Relaxed crystal structures

LaYAg (Pnma), relaxed in r2SCAN:
{"group": "Pnma", "cell": {"a": 7.361, "b": 5.214, "c": 9.241}, "sites": [["La", "4c", 0.0151, 0.25, 0.1776], ["Y", "4c", 0.1416, 0.25, 0.584], ["Ag", "4c", 0.2501, 0.25, 0.9003]]}

Y2Cu (Pnma), relaxed in r2SCAN:
{"group": "Pnma", "cell": {"a": 6.929, "b": 4.95, "c": 8.672}, "sites": [["Y", "4c", 0.0147, 0.25, 0.1708], ["Y", "4c", 0.14, 0.25, 0.5885], ["Cu", "4c", 0.2416, 0.25, 0.9035]]}

LaYAu (Pnma), relaxed in r2SCAN:
{"group": "Pnma", "cell": {"a": 7.43, "b": 5.089, "c": 9.092}, "sites": [["La", "4c", 0.0111, 0.25, 0.173], ["Y", "4c", 0.1423, 0.25, 0.5863], ["Au", "4c", 0.2562, 0.25, 0.9054]]}

LaYAu (Pnma), relaxed in PBEsol:
{"group": "Pnma", "cell": {"a": 8.172, "b": 4.871, "c": 8.34}, "sites": [["La", "4c", 0.0381, 0.25, 0.1559], ["Y", "4c", 0.1423, 0.25, 0.5796], ["Au", "4c", 0.2897, 0.25, 0.8925]]}
